Relaxed structures from a DFT study of Sn on Al's site at the intrinsic stacking fault on (111) in AlP (F-43m)

They can include metastable forms, forms that only their symmetry keeps from distorting, and reference structures, such as a clean host or a free molecule. Many lattices were held, and may come from another functional. Learned potentials proposed many of the starting structures, and made any amorphous part.

A periodic cell with the fault and a point defect at one site (95 Al, 96 P and 1 Sn atoms, charge +1), relaxed in r2SCAN:
192
Lattice="11.6084 -6.7021 0 0 13.4042 0 0 0 25.2968" pbc="T T T"
Al 9.665 -3.297 0.003
Al 3.92 -0.018 0.004
Al 9.633 3.318 0.004
Al 1.944 3.405 0.004
Al 7.689 6.684 0.004
Al 1.975 10.021 0.004
P 5.804 -3.35 2.361
P 9.669 -3.346 2.364
P 3.875 0.003 2.365
P 7.739 0 2.36
P 9.673 3.346 2.365
P 1.94 3.355 2.365
P 5.805 3.352 2.361
P 0.001 6.702 2.36
P 3.87 6.703 2.36
P 7.734 6.705 2.364
P 1.936 10.049 2.365
P 0 0.001 2.492
Al 7.734 -4.464 3.162
Al 1.977 -1.141 3.187
Al 5.811 -1.119 3.161
Al 9.674 -1.109 3.161
Al 3.875 2.238 3.162
Al 7.733 2.23 3.161
Al 0 2.284 3.187
Al 1.936 5.593 3.161
Al 5.798 5.583 3.161
Al 9.631 5.562 3.187
Al 0 8.931 3.162
Al 3.876 8.933 3.161
P 7.737 -4.466 5.524
P 1.938 -1.118 5.541
P 5.805 -1.117 5.524
P 9.674 -1.116 5.524
P 0 2.239 5.54
P 3.871 2.236 5.524
P 7.739 2.234 5.524
P 1.936 5.587 5.524
P 5.803 5.586 5.524
P 9.67 5.584 5.54
P 0 8.935 5.524
P 3.87 8.936 5.524
Al 9.668 -5.581 6.321
Al 3.877 -2.237 6.324
Al 7.74 -2.232 6.317
Al 1.94 1.121 6.321
Al 5.805 1.117 6.317
Al 9.673 1.118 6.317
Al 0 4.478 6.323
Al 3.869 4.47 6.317
Al 7.731 4.464 6.323
Al 1.936 7.82 6.317
Al 5.804 7.819 6.317
Al 0 11.165 6.322
P 9.673 -5.584 8.683
P 3.871 -2.234 8.685
P 7.739 -2.233 8.681
P 1.935 1.118 8.683
P 5.804 1.117 8.681
P 9.673 1.118 8.681
P 0 4.471 8.685
P 3.869 4.469 8.681
P 7.737 4.468 8.685
P 1.935 7.82 8.681
P 5.804 7.82 8.681
P 0 11.17 8.683
Al 5.806 -3.351 9.478
Al 9.673 -3.349 9.477
Al 0 0.001 9.476
Al 3.87 0.001 9.477
Al 7.739 0.001 9.476
Al 1.935 3.353 9.477
Al 5.802 3.351 9.478
Al 9.673 3.351 9.477
Al 0 6.705 9.478
Al 3.87 6.703 9.476
Al 7.738 6.703 9.477
Al 1.935 10.053 9.477
P 9.673 -3.35 11.85
P 0 0.001 11.849
P 3.869 0.001 11.85
P 7.739 0 11.849
P 1.935 3.352 11.85
P 9.673 3.351 11.85
P 3.869 6.703 11.85
P 1.935 10.054 11.85
P 5.805 -3.351 11.851
P 5.803 3.351 11.85
P 0 6.704 11.85
P 7.739 6.703 11.85
Al 9.673 -5.584 12.64
Al 3.869 -2.234 12.639
Al 7.739 -2.233 12.641
Al 1.934 1.118 12.639
Al 5.804 1.117 12.64
Al 9.673 1.118 12.64
Al 0 4.469 12.639
Al 3.869 4.469 12.64
Al 7.738 4.468 12.639
Al 1.935 7.82 12.64
Al 5.804 7.819 12.641
Al 0 11.171 12.639
P 9.673 -5.584 15.016
P 3.869 -2.233 15.016
P 7.739 -2.233 15.017
P 1.934 1.118 15.016
P 5.804 1.117 15.017
P 9.673 1.118 15.017
P 0 4.468 15.015
P 3.869 4.469 15.017
P 7.739 4.469 15.016
P 1.935 7.82 15.017
P 5.804 7.82 15.017
P 0 11.171 15.016
Al 9.674 -3.35 15.797
Al 5.803 -3.35 15.796
Al 0 0.001 15.796
Al 3.869 0.001 15.797
Al 7.739 0.001 15.798
Al 1.934 3.352 15.797
Al 5.805 3.352 15.796
Al 9.673 3.352 15.797
Al 0 6.702 15.796
Al 3.869 6.703 15.798
Al 7.739 6.703 15.797
Al 1.934 10.054 15.797
P 5.801 -3.349 18.169
P 9.672 -3.35 18.17
P -0.001 0.001 18.17
P 3.87 0.001 18.17
P 7.739 0 18.171
P 1.935 3.352 18.17
P 5.807 3.353 18.168
P 9.673 3.351 18.17
P 0 6.7 18.168
P 3.869 6.703 18.171
P 7.738 6.703 18.17
P 1.934 10.053 18.17
Al 7.735 -4.465 18.945
Al 1.935 -1.117 18.945
Al 0 2.236 18.946
Al 3.873 2.237 18.945
Al 9.672 5.585 18.946
Al 0 8.933 18.945
Al 5.804 -1.116 18.952
Al 9.673 -1.116 18.952
Al 7.739 2.234 18.952
Al 1.935 5.586 18.952
Al 5.804 5.586 18.952
Al 3.869 8.936 18.952
P 7.726 -4.46 21.321
P 1.939 -1.119 21.326
P 5.804 -1.116 21.327
P 9.673 -1.117 21.327
P 0 2.241 21.326
P 3.882 2.242 21.321
P 7.74 2.234 21.327
P 1.936 5.585 21.327
P 5.805 5.587 21.327
P 9.668 5.583 21.326
P 0 8.922 21.321
P 3.868 8.937 21.328
Al 9.664 -5.579 22.063
Al 3.876 -2.237 22.112
Al 7.738 -2.228 22.112
Al 1.945 1.123 22.062
Al 5.809 1.115 22.113
Al 9.67 1.115 22.112
Al 0 4.477 22.112
Al 3.87 4.474 22.112
Al 7.732 4.464 22.112
Al 1.939 7.817 22.112
Al 5.8 7.818 22.112
Al 0 11.159 22.062
P 9.568 -5.523 24.45
P 2.042 1.18 24.448
P -0.001 11.048 24.448
P 3.872 -2.235 24.488
P 7.727 -2.226 24.487
P 5.816 1.124 24.487
P 9.673 1.104 24.487
P 0 4.473 24.487
P 3.881 4.476 24.487
P 7.736 4.467 24.487
P 1.936 7.807 24.487
P 5.792 7.826 24.487
Al 5.805 -3.351 25.292
Sn 0 0.001 25.288
Al 7.739 0.001 25.29
Al 5.803 3.351 25.292
Al 0 6.705 25.292
Al 3.869 6.703 25.29
